Relaxed structures from a DFT study of N at the coincidence interface of Ru(0001) with Ti-terminated TiN(111)

They can include metastable forms and reference structures, such as a clean host or a free molecule. Learned potentials proposed many of the starting structures, and made any amorphous part.

A periodic cell (N40Ru96Ti52), relaxed in r2SCAN with the first 42 atoms held:
188
Lattice="10.8172 0 0 -5.4086 9.368 0 5.4086 -3.1227 22.3658" pbc="T T T"
N 11.245 -1.65 18.346
N 12.058 1.209 18.323
N 4.123 1.935 18.346
N 9.988 3.342 18.346
N 8.332 -2.351 18.398
N 14.12 -0.964 18.357
N 6.186 -0.238 18.398
N 9.146 0.509 18.357
N 7.038 2.648 18.37
N 2.091 4.081 18.357
N 4.997 4.837 18.37
N 7.913 5.509 18.37
N 0.021 6.216 18.398
Ti 4.906 -1.505 19.528
Ti 7.875 -0.608 19.528
Ti 10.822 0.037 19.503
Ti 2.873 0.724 19.503
Ti 5.772 1.468 19.542
Ti 11.661 2.865 19.503
Ti 6.649 4.332 19.535
Ti 9.567 5.004 19.542
Ti 1.758 5.74 19.528
Ti 4.608 6.523 19.542
Ti 12.869 -2.195 19.551
Ti 8.705 2.208 19.551
Ti 3.782 3.613 19.551
Ru 5.323 3.512 21.736
Ru 8.022 3.593 21.736
Ru 6.603 5.89 21.736
Ru 10.685 -1.152 21.754
Ru 13.416 -1.059 21.762
Ru 3.972 1.2 21.754
Ru 6.758 1.179 21.762
Ru 9.415 1.167 21.762
Ru 12.058 1.209 21.77
Ru 2.526 3.518 21.762
Ru 10.7 3.578 21.754
Ru 3.865 5.813 21.762
Ru 9.325 6.002 21.762
Ru 8.022 -1.197 21.864
Ru 5.342 -1.083 21.864
Ru 1.175 5.907 21.864
Ru 5.261 0.413 1.534
Ru 7.961 0.444 1.531
Ru 3.937 2.769 1.546
Ru 6.624 2.771 1.517
Ru 9.343 2.787 1.547
Ru -0.099 5.113 1.529
Ru 2.598 5.138 1.528
Ru 5.282 5.131 1.518
Ru 7.995 5.11 1.52
Ru -1.475 7.432 1.527
Ru 1.225 7.459 1.507
Ru 3.919 7.489 1.529
Ru 6.621 7.459 1.548
Ru 2.572 0.405 1.582
Ru 10.667 0.451 1.582
Ru 1.25 2.788 1.582
Ru 3.918 -0.361 3.65
Ru 6.615 -0.349 3.627
Ru 5.271 1.992 3.64
Ru 7.968 2.006 3.64
Ru -1.485 4.35 3.643
Ru 3.92 4.345 3.641
Ru 6.619 4.344 3.634
Ru 1.224 4.36 3.65
Ru -2.848 6.674 3.637
Ru -0.133 6.678 3.642
Ru 2.561 6.688 3.643
Ru 5.257 6.684 3.641
Ru 1.198 -0.348 3.669
Ru 9.303 -0.336 3.652
Ru -0.146 2.01 3.668
Ru 2.576 1.996 3.665
Ru 2.543 0.432 5.789
Ru 5.247 0.444 5.801
Ru 10.641 0.446 5.797
Ru 7.952 0.459 5.803
Ru 1.202 2.796 5.784
Ru 3.918 2.786 5.803
Ru 6.611 2.797 5.786
Ru 9.298 2.805 5.809
Ru -0.158 5.139 5.816
Ru 2.559 5.133 5.815
Ru 5.256 5.125 5.812
Ru 7.947 5.13 5.809
Ru -1.518 7.456 5.784
Ru 1.195 7.465 5.804
Ru 3.896 7.47 5.798
Ru 6.59 7.454 5.806
Ru 3.858 -0.354 7.9
Ru 6.592 -0.331 7.876
Ru 9.273 -0.323 7.928
Ru 11.964 -0.345 7.884
Ru 2.55 1.993 7.864
Ru 5.261 2.009 7.914
Ru 7.959 2.034 7.94
Ru 10.651 2.035 7.874
Ru 3.898 4.329 7.92
Ru 1.198 4.356 7.898
Ru 6.594 4.354 7.941
Ru 9.294 4.378 7.928
Ru -0.175 6.704 7.944
Ru 2.532 6.685 7.945
Ru 5.223 6.677 7.925
Ru 7.914 6.696 7.919
Ru 1.228 2.788 9.94
Ru 2.464 0.415 9.969
Ru 5.102 0.463 9.988
Ru 10.584 0.523 9.991
Ru 3.892 2.695 10.048
Ru 7.971 0.509 10.062
Ru 6.612 2.821 10.08
Ru 9.365 2.862 10.066
Ru 2.534 5.112 10.07
Ru 5.217 5.094 10.088
Ru -0.103 5.167 10.064
Ru 7.913 5.177 10.09
Ru 1.172 7.414 10.065
Ru -1.583 7.468 10.065
Ru 3.851 7.51 10.075
Ru 6.481 7.5 10.076
N 6.454 -0.289 11.163
Ti 5.054 -1.43 12.32
Ti 10.872 -0.108 12.31
Ti 3.016 0.783 12.306
Ti 5.893 1.454 12.3
Ti 8.736 2.128 12.306
Ti 0.759 2.911 12.303
Ti 3.776 3.655 12.298
Ti 6.678 4.323 12.3
Ti 9.534 5.051 12.285
Ti 1.662 5.779 12.338
Ti 4.618 6.45 12.288
Ti 7.546 7.194 12.29
Ti 7.948 -0.781 12.409
N 12.551 -0.476 13.445
N 10.412 1.639 13.443
N 2.491 2.437 13.428
N 9.622 -1.224 13.513
N 4.625 0.246 13.48
N 7.504 0.935 13.518
N 5.418 3.138 13.468
N 8.323 3.818 13.467
N 0.408 4.572 13.474
N 3.334 5.309 13.493
N 6.283 6.006 13.466
N -1.623 6.72 13.49
N 1.267 7.443 13.527
Ti 12.087 1.204 14.638
Ti 11.262 -1.685 14.682
Ti 3.347 -0.964 14.668
Ti 6.249 -0.243 14.722
Ti 9.186 0.484 14.69
Ti 4.167 1.938 14.675
Ti 7.07 2.645 14.69
Ti 9.993 3.356 14.672
Ti 2.089 4.084 14.666
Ti 5.006 4.816 14.679
Ti 7.933 5.517 14.678
Ti 0.018 6.232 14.691
Ti 2.944 6.962 14.707
N 12.921 -2.164 15.916
N 4.998 -1.445 15.94
N 7.912 -0.719 15.946
N 10.835 0.001 15.906
N 2.921 0.727 15.898
N 5.819 1.45 15.927
N 8.735 2.159 15.914
N 11.653 2.883 15.899
N 3.748 3.616 15.911
N 6.663 4.328 15.919
N 9.578 5.037 15.924
N 1.672 5.769 15.937
N 4.598 6.492 15.931
Ti 6.655 -1.917 17.204
Ti 9.568 -1.189 17.173
Ti 12.491 -0.471 17.152
Ti 4.567 0.245 17.17
Ti 7.478 0.969 17.17
Ti 10.398 1.679 17.154
Ti 2.488 2.416 17.152
Ti 5.393 3.132 17.157
Ti 8.322 3.83 17.157
Ti 0.419 4.566 17.169
Ti 3.334 5.297 17.163
Ti 6.256 6.019 17.159
Ti 9.159 6.721 17.164

A periodic cell (N40Ru96Ti52), relaxed in r2SCAN with the first 42 atoms held:
188
Lattice="10.8172 0 0 -5.4086 9.368 0 5.4086 -3.1227 22.3658" pbc="T T T"
N 11.245 -1.65 18.346
N 12.058 1.209 18.323
N 4.123 1.935 18.346
N 9.988 3.342 18.346
N 8.332 -2.351 18.398
N 14.12 -0.964 18.357
N 6.186 -0.238 18.398
N 9.146 0.509 18.357
N 7.038 2.648 18.37
N 2.091 4.081 18.357
N 4.997 4.837 18.37
N 7.913 5.509 18.37
N 0.021 6.216 18.398
Ti 4.906 -1.505 19.528
Ti 7.875 -0.608 19.528
Ti 10.822 0.037 19.503
Ti 2.873 0.724 19.503
Ti 5.772 1.468 19.542
Ti 11.661 2.865 19.503
Ti 6.649 4.332 19.535
Ti 9.567 5.004 19.542
Ti 1.758 5.74 19.528
Ti 4.608 6.523 19.542
Ti 12.869 -2.195 19.551
Ti 8.705 2.208 19.551
Ti 3.782 3.613 19.551
Ru 5.323 3.512 21.736
Ru 8.022 3.593 21.736
Ru 6.603 5.89 21.736
Ru 10.685 -1.152 21.754
Ru 13.416 -1.059 21.762
Ru 3.972 1.2 21.754
Ru 6.758 1.179 21.762
Ru 9.415 1.167 21.762
Ru 12.058 1.209 21.77
Ru 2.526 3.518 21.762
Ru 10.7 3.578 21.754
Ru 3.865 5.813 21.762
Ru 9.325 6.002 21.762
Ru 8.022 -1.197 21.864
Ru 5.342 -1.083 21.864
Ru 1.175 5.907 21.864
Ru 5.277 0.407 1.527
Ru 7.973 0.437 1.526
Ru 3.951 2.763 1.546
Ru 6.638 2.766 1.518
Ru 9.356 2.782 1.546
Ru -0.084 5.107 1.527
Ru 2.612 5.132 1.525
Ru 5.297 5.124 1.518
Ru 8.008 5.105 1.519
Ru -1.459 7.427 1.526
Ru 1.239 7.455 1.499
Ru 3.935 7.482 1.528
Ru 6.637 7.453 1.546
Ru 2.588 0.401 1.581
Ru 10.683 0.446 1.582
Ru 1.265 2.782 1.582
Ru 3.952 -0.374 3.646
Ru 6.641 -0.359 3.637
Ru 9.328 -0.35 3.645
Ru 5.302 1.982 3.639
Ru 7.992 1.994 3.64
Ru -1.463 4.341 3.639
Ru 3.95 4.335 3.64
Ru 6.647 4.332 3.637
Ru 1.252 4.35 3.646
Ru -2.819 6.666 3.641
Ru -0.105 6.672 3.637
Ru 2.588 6.682 3.636
Ru 5.285 6.671 3.64
Ru 1.228 -0.361 3.664
Ru -0.117 2.003 3.663
Ru 2.604 1.985 3.663
Ru 2.594 0.416 5.78
Ru 5.305 0.431 5.797
Ru 7.99 0.441 5.802
Ru 10.687 0.433 5.78
Ru 1.246 2.783 5.778
Ru 3.967 2.771 5.798
Ru 6.651 2.776 5.811
Ru 9.336 2.796 5.798
Ru -0.122 5.123 5.798
Ru 2.603 5.115 5.8
Ru 5.295 5.107 5.812
Ru 7.991 5.116 5.811
Ru -1.474 7.442 5.8
Ru 3.936 7.446 5.798
Ru 6.631 7.432 5.798
Ru 1.237 7.455 5.814
Ru 3.954 -0.37 7.874
Ru 9.328 -0.354 7.877
Ru 12.029 -0.376 7.855
Ru 6.655 -0.344 7.933
Ru 2.619 1.983 7.853
Ru 5.315 1.982 7.925
Ru 8.018 2.012 7.928
Ru 10.691 2.022 7.855
Ru 3.948 4.303 7.927
Ru 1.246 4.352 7.875
Ru 9.346 4.357 7.925
Ru -0.127 6.68 7.931
Ru 2.589 6.662 7.932
Ru 5.272 6.66 7.926
Ru 7.966 6.683 7.929
Ru 6.645 4.332 7.95
Ru 2.588 0.374 9.921
Ru 10.648 0.458 9.927
Ru 1.281 2.801 9.923
Ru 5.274 0.345 10.057
Ru 8.03 0.445 10.059
Ru 3.98 2.679 10.077
Ru 6.687 2.774 10.092
Ru 9.407 2.855 10.079
Ru -0.036 5.142 10.058
Ru 2.582 5.075 10.058
Ru 5.271 5.072 10.09
Ru 7.971 5.152 10.09
Ru -1.502 7.479 10.06
Ru 1.235 7.456 10.056
Ru 3.872 7.512 10.059
Ru 6.542 7.465 10.079
N 1.239 1.209 11.213
Ti 5.011 -1.428 12.326
Ti 7.893 -0.739 12.326
Ti 10.855 -0.063 12.343
Ti 2.946 0.8 12.339
Ti 5.828 1.487 12.28
Ti 8.68 2.148 12.3
Ti 0.746 2.888 12.342
Ti 3.748 3.666 12.3
Ti 6.652 4.331 12.298
Ti 9.526 5.04 12.281
Ti 1.64 5.791 12.326
Ti 4.602 6.467 12.281
Ti 7.526 7.18 12.3
N 9.561 -1.215 13.49
N 12.518 -0.477 13.476
N 4.589 0.257 13.49
N 7.46 0.944 13.488
N 10.371 1.653 13.476
N 2.472 2.447 13.476
N 5.39 3.151 13.468
N 8.303 3.829 13.468
N 0.392 4.584 13.49
N 3.313 5.324 13.487
N 6.259 6.012 13.468
N -1.639 6.724 13.488
N 1.242 7.454 13.506
Ti 11.229 -1.686 14.685
Ti 3.334 -0.959 14.678
Ti 6.225 -0.236 14.682
Ti 9.136 0.48 14.679
Ti 12.06 1.208 14.704
Ti 4.162 1.938 14.684
Ti 7.049 2.64 14.679
Ti 9.967 3.373 14.685
Ti 2.072 4.104 14.678
Ti 4.986 4.831 14.679
Ti 7.914 5.522 14.678
Ti 0.001 6.245 14.681
Ti 2.908 6.983 14.683
N 12.902 -2.161 15.915
N 4.988 -1.438 15.938
N 7.893 -0.713 15.938
N 10.809 0.002 15.912
N 2.911 0.729 15.912
N 5.81 1.451 15.927
N 8.718 2.163 15.914
N 11.639 2.894 15.912
N 3.738 3.623 15.914
N 6.65 4.331 15.92
N 9.564 5.044 15.928
N 1.66 5.776 15.938
N 4.576 6.498 15.928
Ti 6.649 -1.914 17.198
Ti 9.565 -1.187 17.167
Ti 12.485 -0.473 17.159
Ti 4.561 0.247 17.168
Ti 7.468 0.971 17.165
Ti 10.388 1.68 17.16
Ti 2.484 2.42 17.16
Ti 5.386 3.14 17.161
Ti 8.314 3.831 17.16
Ti 0.413 4.565 17.169
Ti 3.332 5.303 17.165
Ti 6.251 6.022 17.161
Ti 9.151 6.719 17.165

A periodic cell (N40Ru96Ti52), relaxed in r2SCAN with the first 42 atoms held:
188
Lattice="10.8172 0 0 -5.4086 9.368 0 5.4086 -3.1227 22.3658" pbc="T T T"
N 11.245 -1.65 18.346
N 12.058 1.209 18.323
N 4.123 1.935 18.346
N 9.988 3.342 18.346
N 8.332 -2.351 18.398
N 14.12 -0.964 18.357
N 6.186 -0.238 18.398
N 9.146 0.509 18.357
N 7.038 2.648 18.37
N 2.091 4.081 18.357
N 4.997 4.837 18.37
N 7.913 5.509 18.37
N 0.021 6.216 18.398
Ti 4.906 -1.505 19.528
Ti 7.875 -0.608 19.528
Ti 10.822 0.037 19.503
Ti 2.873 0.724 19.503
Ti 5.772 1.468 19.542
Ti 11.661 2.865 19.503
Ti 6.649 4.332 19.535
Ti 9.567 5.004 19.542
Ti 1.758 5.74 19.528
Ti 4.608 6.523 19.542
Ti 12.869 -2.195 19.551
Ti 8.705 2.208 19.551
Ti 3.782 3.613 19.551
Ru 5.323 3.512 21.736
Ru 8.022 3.593 21.736
Ru 6.603 5.89 21.736
Ru 10.685 -1.152 21.754
Ru 13.416 -1.059 21.762
Ru 3.972 1.2 21.754
Ru 6.758 1.179 21.762
Ru 9.415 1.167 21.762
Ru 12.058 1.209 21.77
Ru 2.526 3.518 21.762
Ru 10.7 3.578 21.754
Ru 3.865 5.813 21.762
Ru 9.325 6.002 21.762
Ru 8.022 -1.197 21.864
Ru 5.342 -1.083 21.864
Ru 1.175 5.907 21.864
Ru 5.268 0.423 1.528
Ru 7.965 0.455 1.532
Ru 3.942 2.781 1.545
Ru 6.63 2.783 1.517
Ru 9.349 2.8 1.546
Ru -0.092 5.125 1.529
Ru 5.288 5.142 1.518
Ru 8 5.122 1.519
Ru 2.603 5.15 1.527
Ru -1.467 7.445 1.529
Ru 1.231 7.472 1.499
Ru 3.925 7.499 1.532
Ru 6.627 7.47 1.546
Ru 2.578 0.417 1.581
Ru 10.676 0.464 1.586
Ru 1.257 2.801 1.58
Ru 3.933 -0.338 3.65
Ru 6.622 -0.324 3.644
Ru 9.313 -0.317 3.633
Ru 5.285 2.012 3.638
Ru 7.973 2.028 3.638
Ru -1.476 4.378 3.637
Ru 3.933 4.37 3.639
Ru 6.628 4.365 3.637
Ru -2.834 6.699 3.64
Ru -0.123 6.704 3.637
Ru 2.573 6.712 3.642
Ru 5.267 6.704 3.643
Ru 1.214 -0.326 3.667
Ru -0.13 2.038 3.665
Ru 2.587 2.019 3.666
Ru 1.238 4.382 3.65
Ru 2.562 0.467 5.789
Ru 5.27 0.476 5.813
Ru 7.96 0.495 5.8
Ru 10.667 0.489 5.779
Ru 1.219 2.833 5.785
Ru 3.937 2.822 5.8
Ru 6.625 2.83 5.809
Ru 9.32 2.846 5.776
Ru -0.142 5.174 5.809
Ru 2.579 5.172 5.814
Ru 5.27 5.163 5.818
Ru 7.966 5.167 5.808
Ru -1.5 7.495 5.811
Ru 1.211 7.5 5.79
Ru 3.91 7.501 5.805
Ru 6.608 7.488 5.79
Ru 3.89 -0.296 7.903
Ru 6.605 -0.294 7.923
Ru 9.306 -0.277 7.86
Ru 11.994 -0.303 7.872
Ru 2.576 2.044 7.863
Ru 5.28 2.047 7.913
Ru 7.983 2.088 7.917
Ru 10.672 2.095 7.882
Ru 1.22 4.414 7.903
Ru 3.922 4.371 7.92
Ru 6.612 4.402 7.947
Ru 9.315 4.424 7.915
Ru -0.16 6.748 7.927
Ru 5.237 6.727 7.946
Ru 7.94 6.742 7.923
Ru 2.565 6.74 7.953
Ru 10.71 0.606 9.938
Ru 1.27 2.859 9.945
Ru 2.479 0.485 9.959
Ru 7.825 0.598 10.001
Ru 3.92 2.732 10.048
Ru 5.23 0.426 10.052
Ru 6.642 2.859 10.079
Ru 9.384 2.953 10.061
Ru -0.085 5.232 10.069
Ru 2.573 5.177 10.07
Ru 5.232 5.155 10.096
Ru 7.938 5.222 10.085
Ru 1.186 7.523 10.062
Ru 6.545 7.544 10.062
Ru -1.546 7.557 10.076
Ru 3.854 7.552 10.092
N 9.268 -0.017 11.12
Ti 5.029 -1.46 12.325
Ti 3.009 0.741 12.309
Ti 5.862 1.456 12.286
Ti 8.727 2.076 12.278
Ti 0.751 2.871 12.309
Ti 3.75 3.642 12.296
Ti 6.675 4.296 12.296
Ti 9.529 5.014 12.283
Ti 1.642 5.777 12.331
Ti 4.613 6.396 12.31
Ti 7.536 7.162 12.3
Ti 7.915 -0.785 12.388
Ti 10.858 -0.143 12.38
N 2.485 2.409 13.428
N 9.583 -1.258 13.532
N 12.555 -0.506 13.466
N 4.613 0.229 13.483
N 7.489 0.915 13.493
N 10.395 1.607 13.453
N 5.402 3.124 13.461
N 8.32 3.783 13.455
N 0.401 4.544 13.469
N 3.316 5.29 13.498
N 6.274 5.983 13.472
N -1.628 6.695 13.486
N 1.245 7.413 13.533
Ti 11.267 -1.714 14.706
Ti 3.343 -0.98 14.672
Ti 6.232 -0.262 14.687
Ti 9.16 0.461 14.712
Ti 12.086 1.185 14.652
Ti 4.165 1.918 14.669
Ti 7.063 2.615 14.676
Ti 9.981 3.336 14.675
Ti 2.083 4.068 14.664
Ti 4.998 4.8 14.682
Ti 7.921 5.493 14.675
Ti 0.009 6.215 14.686
Ti 2.913 6.943 14.712
N 12.918 -2.18 15.919
N 4.997 -1.456 15.942
N 7.898 -0.729 15.947
N 10.828 -0.011 15.912
N 2.919 0.716 15.902
N 5.815 1.437 15.923
N 8.727 2.148 15.916
N 11.647 2.871 15.898
N 3.742 3.603 15.912
N 6.659 4.311 15.918
N 9.571 5.02 15.923
N 1.664 5.754 15.94
N 4.587 6.48 15.931
Ti 6.653 -1.919 17.204
Ti 9.567 -1.197 17.178
Ti 12.488 -0.475 17.155
Ti 4.567 0.241 17.168
Ti 7.471 0.963 17.167
Ti 10.396 1.672 17.156
Ti 2.485 2.412 17.154
Ti 5.389 3.13 17.157
Ti 8.319 3.821 17.155
Ti 0.418 4.56 17.168
Ti 3.333 5.29 17.166
Ti 6.253 6.011 17.161
Ti 9.153 6.712 17.163

A periodic cell (N40Ru96Ti52), relaxed in r2SCAN with the first 42 atoms held:
188
Lattice="10.8172 0 0 -5.4086 9.368 0 5.4086 -3.1227 22.3658" pbc="T T T"
N 11.245 -1.65 18.346
N 12.058 1.209 18.323
N 4.123 1.935 18.346
N 9.988 3.342 18.346
N 8.332 -2.351 18.398
N 14.12 -0.964 18.357
N 6.186 -0.238 18.398
N 9.146 0.509 18.357
N 7.038 2.648 18.37
N 2.091 4.081 18.357
N 4.997 4.837 18.37
N 7.913 5.509 18.37
N 0.021 6.216 18.398
Ti 4.906 -1.505 19.528
Ti 7.875 -0.608 19.528
Ti 10.822 0.037 19.503
Ti 2.873 0.724 19.503
Ti 5.772 1.468 19.542
Ti 11.661 2.865 19.503
Ti 6.649 4.332 19.535
Ti 9.567 5.004 19.542
Ti 1.758 5.74 19.528
Ti 4.608 6.523 19.542
Ti 12.869 -2.195 19.551
Ti 8.705 2.208 19.551
Ti 3.782 3.613 19.551
Ru 5.323 3.512 21.736
Ru 8.022 3.593 21.736
Ru 6.603 5.89 21.736
Ru 10.685 -1.152 21.754
Ru 13.416 -1.059 21.762
Ru 3.972 1.2 21.754
Ru 6.758 1.179 21.762
Ru 9.415 1.167 21.762
Ru 12.058 1.209 21.77
Ru 2.526 3.518 21.762
Ru 10.7 3.578 21.754
Ru 3.865 5.813 21.762
Ru 9.325 6.002 21.762
Ru 8.022 -1.197 21.864
Ru 5.342 -1.083 21.864
Ru 1.175 5.907 21.864
Ru 5.298 0.405 1.527
Ru 7.995 0.435 1.528
Ru 3.97 2.76 1.543
Ru 6.656 2.764 1.515
Ru 9.374 2.78 1.546
Ru -0.064 5.104 1.525
Ru 2.631 5.129 1.523
Ru 5.316 5.122 1.517
Ru 8.028 5.103 1.517
Ru -1.438 7.424 1.525
Ru 1.259 7.452 1.499
Ru 3.952 7.481 1.528
Ru 6.657 7.451 1.547
Ru 2.609 0.399 1.581
Ru 10.701 0.444 1.585
Ru 1.284 2.78 1.581
Ru 3.991 -0.376 3.639
Ru 6.682 -0.362 3.638
Ru 9.364 -0.35 3.649
Ru 5.338 1.975 3.635
Ru 8.029 1.989 3.64
Ru -1.427 4.336 3.64
Ru 1.288 4.348 3.644
Ru 3.985 4.331 3.636
Ru 6.682 4.326 3.633
Ru -2.783 6.656 3.635
Ru -0.066 6.665 3.638
Ru 2.623 6.675 3.637
Ru 5.319 6.665 3.637
Ru 1.265 -0.365 3.654
Ru -0.085 2 3.663
Ru 2.643 1.985 3.66
Ru 2.657 0.415 5.767
Ru 5.366 0.422 5.803
Ru 8.056 0.435 5.82
Ru 10.743 0.434 5.775
Ru 1.295 2.777 5.766
Ru 4.021 2.762 5.8
Ru 6.706 2.769 5.809
Ru 9.401 2.782 5.81
Ru -0.059 5.11 5.811
Ru 2.653 5.108 5.809
Ru 5.35 5.097 5.81
Ru 8.044 5.102 5.81
Ru -1.415 7.429 5.776
Ru 1.294 7.45 5.811
Ru 6.689 7.426 5.779
Ru 3.986 7.453 5.788
Ru 12.106 -0.374 7.819
Ru 4.042 -0.386 7.859
Ru 6.738 -0.352 7.936
Ru 9.434 -0.345 7.921
Ru 2.682 1.985 7.851
Ru 5.388 1.97 7.923
Ru 8.086 2.002 7.935
Ru 10.778 2.008 7.89
Ru 1.314 4.329 7.902
Ru 4.019 4.298 7.923
Ru 6.708 4.319 7.947
Ru 9.411 4.344 7.932
Ru 5.333 6.648 7.903
Ru -0.052 6.668 7.919
Ru 2.658 6.659 7.923
Ru 8.04 6.663 7.909
Ru 2.745 0.427 9.845
Ru 10.788 0.49 9.967
Ru 1.4 2.786 9.978
Ru -1.395 7.418 10.046
Ru 1.321 7.429 10.047
Ru 6.671 7.378 9.98
Ru 5.373 0.337 10.066
Ru 8.143 0.447 10.089
Ru 4.046 2.648 10.068
Ru 6.758 2.76 10.083
Ru 9.512 2.823 10.071
Ru 0.023 5.135 10.06
Ru 2.67 5.1 10.059
Ru 5.34 5.082 10.084
Ru 8.033 5.14 10.095
Ru 3.935 7.478 10.057
N 12.268 -0.355 11.102
Ti 4.984 -1.408 12.329
Ti 7.849 -0.73 12.322
Ti 2.843 0.752 12.324
Ti 5.797 1.489 12.278
Ti 8.661 2.159 12.294
Ti 0.688 2.924 12.316
Ti 3.687 3.646 12.284
Ti 6.617 4.346 12.291
Ti 9.495 5.065 12.281
Ti 1.611 5.793 12.326
Ti 4.558 6.448 12.297
Ti 7.496 7.272 12.34
Ti 10.771 -0.063 12.417
N 9.512 -1.222 13.509
N 4.53 0.277 13.468
N 7.426 0.956 13.483
N 10.333 1.663 13.469
N 2.431 2.438 13.452
N 5.357 3.158 13.456
N 8.277 3.841 13.463
N 0.366 4.585 13.48
N 3.284 5.316 13.486
N 6.238 6.026 13.467
N -1.671 6.734 13.49
N 1.212 7.455 13.504
N 12.457 -0.471 13.62
Ti 11.197 -1.685 14.708
Ti 3.31 -0.951 14.693
Ti 6.197 -0.23 14.681
Ti 9.099 0.489 14.689
Ti 12.03 1.224 14.681
Ti 4.122 1.945 14.666
Ti 7.023 2.649 14.675
Ti 9.945 3.369 14.677
Ti 2.047 4.099 14.665
Ti 4.961 4.825 14.676
Ti 7.89 5.531 14.674
Ti -0.024 6.249 14.678
Ti 2.874 6.98 14.683
N 12.886 -2.162 15.927
N 4.972 -1.435 15.938
N 7.869 -0.712 15.94
N 10.786 0.01 15.923
N 2.894 0.739 15.916
N 5.79 1.456 15.921
N 8.699 2.169 15.916
N 11.622 2.898 15.911
N 3.72 3.624 15.912
N 6.634 4.334 15.918
N 9.548 5.047 15.926
N 1.641 5.775 15.938
N 4.556 6.496 15.933
Ti 6.639 -1.911 17.199
Ti 9.551 -1.187 17.179
Ti 12.476 -0.47 17.164
Ti 4.557 0.251 17.173
Ti 7.458 0.973 17.166
Ti 10.379 1.682 17.164
Ti 2.477 2.423 17.16
Ti 5.379 3.14 17.159
Ti 8.305 3.833 17.156
Ti 0.406 4.567 17.17
Ti 3.325 5.304 17.164
Ti 6.244 6.017 17.166
Ti 9.146 6.719 17.172
